Relaxed structures: P-6m2 TaN(11-20) on P6222 NbGe2(0001)

3 cells of TaN(11-20) on 2 of NbGe2(0001), with [1-100] along [11-20]; the film is strained by −0.7% and −2.3% in the plane and +0.9% along its normal. The learned potential PET-MAD placed the film on the substrate, for up to three pairs of terminations. DFT then relaxed up to 6 Å on each side of the interface, with the rest of the substrate held and the rest of the film rigid, and the same atoms of each slab alone.

The interface (24 Ge, 24 N, 12 Nb and 24 Ta atoms), relaxed in r2SCAN+rVV10:
84
Lattice="4.9569 0 0 0 8.5856 0 0 0 38.4" pbc="T T F"
Ge 0.006 1.468 7.302
Ge 2.458 2.823 7.295
Ge 2.485 5.761 7.302
Ge 4.937 7.116 7.295
Nb 2.479 0 7.527
Nb 0 4.293 7.527
Ge 3.76 0.718 9.63
Ge 3.668 3.57 9.624
Ge 1.281 5.01 9.63
Ge 1.19 7.862 9.624
Nb 1.235 2.145 9.678
Nb 3.714 6.438 9.678
Ge 1.214 0.701 11.895
Nb 3.718 2.146 11.895
Ge 1.265 3.592 11.895
Ge 3.692 4.994 11.895
Nb 1.239 6.439 11.895
Ge 3.743 7.885 11.895
Ge 2.465 5.674 14.135
Ge 4.949 7.187 14.132
Nb 2.484 0.008 14.159
Ge 4.947 1.403 14.176
Ge 2.472 2.877 14.174
Nb 4.931 4.272 14.154
Nb 1.229 2.146 16.445
Ge 1.254 4.955 16.371
Nb 3.715 6.433 16.356
Ge 1.181 7.911 16.372
Ge 3.736 0.71 16.508
Ge 3.695 3.557 16.498
Nb 1.14 6.43 18.468
Ge 3.624 5.036 18.651
Ge 3.547 7.818 18.674
Ge 1.264 0.722 18.756
Ge 1.304 3.61 18.77
Nb 3.509 2.121 19.019
Ta 0.443 5.056 20.904
Ta 0.445 7.853 20.892
N 3.924 0.82 20.998
Ta 0.577 2.164 20.951
N 3.921 3.505 21.001
N 3.911 6.461 21.18
N 1.399 0.717 22.366
Ta 3.067 2.163 22.351
N 1.398 3.606 22.372
Ta 3.039 5.027 22.384
N 1.369 6.457 22.371
Ta 3.043 7.883 22.388
N 3.855 0.73 23.872
Ta 0.57 2.163 23.87
N 3.854 3.596 23.872
Ta 0.556 5.025 23.876
N 3.842 6.457 23.894
Ta 0.556 7.887 23.875
Ta 3.038 2.163 25.344
Ta 3.031 5.023 25.347
Ta 3.031 7.888 25.347
N 1.379 0.735 25.352
N 1.379 3.591 25.352
N 1.373 6.456 25.354
N 3.861 0.731 26.83
Ta 0.554 2.164 26.835
N 3.861 3.593 26.83
Ta 0.554 5.025 26.835
N 3.861 6.455 26.83
Ta 0.554 7.887 26.835
N 1.374 0.731 28.283
Ta 3.03 2.163 28.3
N 1.374 3.593 28.283
Ta 3.03 5.025 28.3
N 1.374 6.455 28.283
Ta 3.03 7.886 28.3
N 3.852 0.73 29.799
Ta 0.566 2.164 29.814
N 3.852 3.592 29.799
Ta 0.566 5.026 29.814
N 3.852 6.454 29.799
Ta 0.566 7.888 29.814
N 1.449 0.732 31.121
N 1.449 3.594 31.121
N 1.449 6.456 31.121
Ta 2.925 2.165 31.178
Ta 2.925 5.026 31.178
Ta 2.925 7.888 31.178

The strained slab of P-6m2 TaN(11-20) alone (24 N and 24 Ta atoms), relaxed in r2SCAN+rVV10:
48
Lattice="4.9569 0 0 0 8.5856 0 0 0 24" pbc="T T F"
Ta 0.411 2.155 6.893
Ta 0.411 5.017 6.893
Ta 0.411 7.879 6.893
N 3.912 0.724 6.961
N 3.912 3.586 6.961
N 3.912 6.448 6.961
N 1.34 0.724 8.28
Ta 2.994 2.155 8.279
N 1.34 3.586 8.28
Ta 2.994 5.017 8.279
N 1.34 6.448 8.28
Ta 2.994 7.879 8.279
N 3.794 0.724 9.784
Ta 0.506 2.155 9.779
N 3.794 3.586 9.784
Ta 0.506 5.017 9.779
N 3.794 6.448 9.784
Ta 0.506 7.879 9.779
N 1.323 0.724 11.26
Ta 2.978 2.155 11.252
N 1.323 3.586 11.26
Ta 2.978 5.017 11.252
N 1.323 6.448 11.26
Ta 2.978 7.879 11.252
N 3.806 0.723 12.736
Ta 0.499 2.155 12.741
N 3.806 3.585 12.736
Ta 0.499 5.017 12.741
N 3.806 6.447 12.736
Ta 0.499 7.879 12.741
N 1.319 0.723 14.189
Ta 2.975 2.155 14.206
N 1.319 3.584 14.189
Ta 2.975 5.016 14.206
N 1.319 6.446 14.189
Ta 2.975 7.878 14.206
N 3.797 0.722 15.705
Ta 0.511 2.156 15.721
N 3.797 3.584 15.705
Ta 0.511 5.018 15.721
N 3.797 6.446 15.705
Ta 0.511 7.88 15.721
N 1.394 0.724 17.027
N 1.394 3.586 17.027
N 1.394 6.448 17.027
Ta 2.87 2.156 17.084
Ta 2.87 5.018 17.084
Ta 2.87 7.88 17.084
